Relaxed structures: NaAg2Cl3

Films of NaAg2Cl3 were cut with (001), (100) or (110) faces. Each has the bulk's composition, and bare surfaces. Indices refer to the conventional cell of the ordered crystal (I4/mmm). On the cubic axes of the simpler crystal in which Na and Ag aren't told apart, (001) is of the type {100}, (100) is of the type {110} and (110) is of the type {100}. The in-plane lattice was held at the bulk's, and all atoms relaxed.

NaAg2Cl3 (I4/mmm), relaxed in r2SCAN+rVV10:
{"group": "I4/mmm", "cell": {"a": 3.901, "c": 16.571}, "sites": [["Ag", "4e", 0, 0, 0.3335], ["Cl", "2b", 0, 0, 0.5], ["Cl", "4e", 0, 0, 0.1674], ["Na", "2a", 0, 0, 0]]}

The (001) surface of NaAg2Cl3 (I4/mmm), 16.4 Å film, relaxed in HSE06:
12
Lattice="3.9739 0 0 0 3.9739 0 0 0 26.79" pbc="T T F"
Cl 1.987 1.987 6.306
Ag 0 0 6.457
Na 1.987 1.987 9.143
Cl 0 0 9.203
Ag 0 0 12.004
Cl 1.987 1.987 11.999
Cl 0 0 14.791
Ag 1.987 1.987 14.786
Na 0 0 17.647
Cl 1.987 1.987 17.587
Ag 1.987 1.987 20.333
Cl 0 0 20.484

The (001) surface of NaAg2Cl3 (I4/mmm), 16.4 Å film, relaxed in PBEsol:
12
Lattice="3.8835 0 0 0 3.8835 0 0 0 26.79" pbc="T T F"
Cl 1.942 1.942 6.429
Ag 0 0 6.646
Na 1.942 1.942 9.234
Cl 0 0 9.314
Ag 0 0 12.026
Cl 1.942 1.942 12.061
Cl 0 0 14.729
Ag 1.942 1.942 14.764
Cl 1.942 1.942 17.476
Na 0 0 17.556
Ag 1.942 1.942 20.144
Cl 0 0 20.361

The (001) surface of NaAg2Cl3 (I4/mmm), 16.4 Å film, relaxed in r2SCAN:
12
Lattice="3.933 0 0 0 3.933 0 0 0 26.79" pbc="T T F"
Cl 1.967 1.967 6.353
Ag 0 0 6.522
Cl 0 0 9.245
Na 1.967 1.967 9.174
Ag 0 0 12.024
Cl 1.967 1.967 12.006
Cl 0 0 14.784
Ag 1.967 1.967 14.766
Cl 1.967 1.967 17.544
Na 0 0 17.616
Ag 1.967 1.967 20.268
Cl 0 0 20.437

The (001) surface of NaAg2Cl3 (I4/mmm), 16.4 Å film, relaxed in r2SCAN+rVV10:
12
Lattice="3.9014 0 0 0 3.9014 0 0 0 26.79" pbc="T T F"
Cl 1.951 1.951 6.39
Ag 0 0 6.564
Na 1.951 1.951 9.198
Cl 0 0 9.276
Ag 0 0 12.039
Cl 1.951 1.951 12.007
Cl 0 0 14.783
Ag 1.951 1.951 14.751
Cl 1.951 1.951 17.514
Na 0 0 17.592
Ag 1.951 1.951 20.226
Cl 0 0 20.4

The (100) surface of NaAg2Cl3 (I4/mmm), 7.8 Å film, relaxed in r2SCAN+rVV10:
24
Lattice="3.9014 0 0 0 16.5712 0 0 0 18.8252" pbc="T T F"
Cl 1.951 5.218 6.3
Cl 1.951 11.353 6.3
Na 1.951 8.286 6.483
Cl 1.951 0 6.592
Ag 1.951 2.643 6.838
Ag 1.951 13.928 6.838
Ag 0 5.435 8.121
Ag 0 11.136 8.121
Cl 0 8.286 8.22
Na 0 0 8.49
Cl 0 2.699 8.713
Cl 0 13.872 8.713
Cl 1.951 5.587 10.112
Cl 1.951 10.984 10.112
Na 1.951 8.286 10.335
Cl 1.951 0 10.605
Ag 1.951 2.851 10.704
Ag 1.951 13.721 10.704
Ag 0 5.642 11.987
Ag 0 10.929 11.987
Cl 0 8.286 12.233
Na 0 0 12.342
Cl 0 3.067 12.525
Cl 0 13.504 12.525

The (110) surface of NaAg2Cl3 (I4/mmm), 11.0 Å film, relaxed in HSE06:
24
Lattice="5.62 0 0 -2.81 8.4151 0 0 0 21.2381" pbc="T T F"
Cl 0 0 6.343
Na 2.81 0 6.429
Cl 2.81 2.87 6.359
Cl 0 5.545 6.359
Ag 0 2.786 6.532
Ag 2.81 5.629 6.532
Ag 2.81 2.801 9.136
Ag 0 5.614 9.136
Na 0 0 9.2
Cl 2.81 0 9.199
Cl 0 2.81 9.272
Cl 2.81 5.605 9.272
Cl 0 0 12.04
Na 2.81 0 12.038
Cl 2.81 2.81 11.966
Cl 0 5.605 11.966
Ag 0 2.801 12.102
Ag 2.81 5.614 12.102
Ag 2.81 2.786 14.706
Ag 0 5.629 14.706
Na 0 0 14.809
Cl 2.81 0 14.895
Cl 0 2.87 14.879
Cl 2.81 5.545 14.879

The (110) surface of NaAg2Cl3 (I4/mmm), 11.0 Å film, relaxed in PBEsol:
24
Lattice="5.492 0 0 -2.746 8.2113 0 0 0 21.2381" pbc="T T F"
Cl 0 0 6.383
Na 2.746 0 6.444
Cl 2.746 2.85 6.455
Cl 0 5.361 6.455
Ag 0 2.685 6.683
Ag 2.746 5.526 6.683
Na 0 0 9.222
Cl 2.746 0 9.199
Ag 2.746 2.711 9.153
Ag 0 5.5 9.153
Cl 0 2.77 9.342
Cl 2.746 5.442 9.342
Cl 2.746 2.77 11.896
Cl 0 5.442 11.896
Cl 0 0 12.039
Na 2.746 0 12.016
Ag 0 2.711 12.085
Ag 2.746 5.5 12.085
Ag 2.746 2.685 14.555
Ag 0 5.526 14.555
Na 0 0 14.794
Cl 0 2.85 14.783
Cl 2.746 5.361 14.783
Cl 2.746 0 14.855

The (110) surface of NaAg2Cl3 (I4/mmm), 11.0 Å film, relaxed in r2SCAN:
24
Lattice="5.5622 0 0 -2.7811 8.3459 0 0 0 21.2381" pbc="T T F"
Cl 0 0 6.388
Na 2.781 0 6.439
Cl 2.781 2.85 6.376
Cl 0 5.496 6.376
Ag 0 2.761 6.602
Ag 2.781 5.585 6.602
Ag 2.781 2.781 9.13
Ag 0 5.565 9.13
Na 0 0 9.219
Cl 2.781 0 9.199
Cl 0 2.786 9.311
Cl 2.781 5.56 9.311
Cl 2.781 2.786 11.927
Cl 0 5.56 11.927
Cl 0 0 12.039
Na 2.781 0 12.019
Ag 0 2.781 12.108
Ag 2.781 5.565 12.108
Ag 2.781 2.761 14.637
Ag 0 5.585 14.637
Na 0 0 14.799
Cl 2.781 0 14.85
Cl 0 2.85 14.862
Cl 2.781 5.496 14.862

The (110) surface of NaAg2Cl3 (I4/mmm), 11.0 Å film, relaxed in r2SCAN+rVV10:
24
Lattice="5.5175 0 0 -2.7587 8.2856 0 0 0 21.2381" pbc="T T F"
Cl 0 0 6.423
Cl 2.759 2.826 6.384
Cl 0 5.46 6.384
Na 2.759 0 6.452
Ag 0 2.742 6.637
Ag 2.759 5.543 6.637
Ag 2.759 2.764 9.126
Ag 0 5.522 9.126
Na 0 0 9.233
Cl 2.759 0 9.204
Cl 0 2.764 9.331
Cl 2.759 5.521 9.331
Cl 2.759 2.764 11.907
Cl 0 5.521 11.907
Cl 0 0 12.034
Na 2.759 0 12.005
Ag 0 2.764 12.112
Ag 2.759 5.522 12.112
Ag 2.759 2.742 14.601
Ag 0 5.543 14.601
Na 0 0 14.786
Cl 2.759 0 14.815
Cl 0 2.826 14.854
Cl 2.759 5.46 14.854
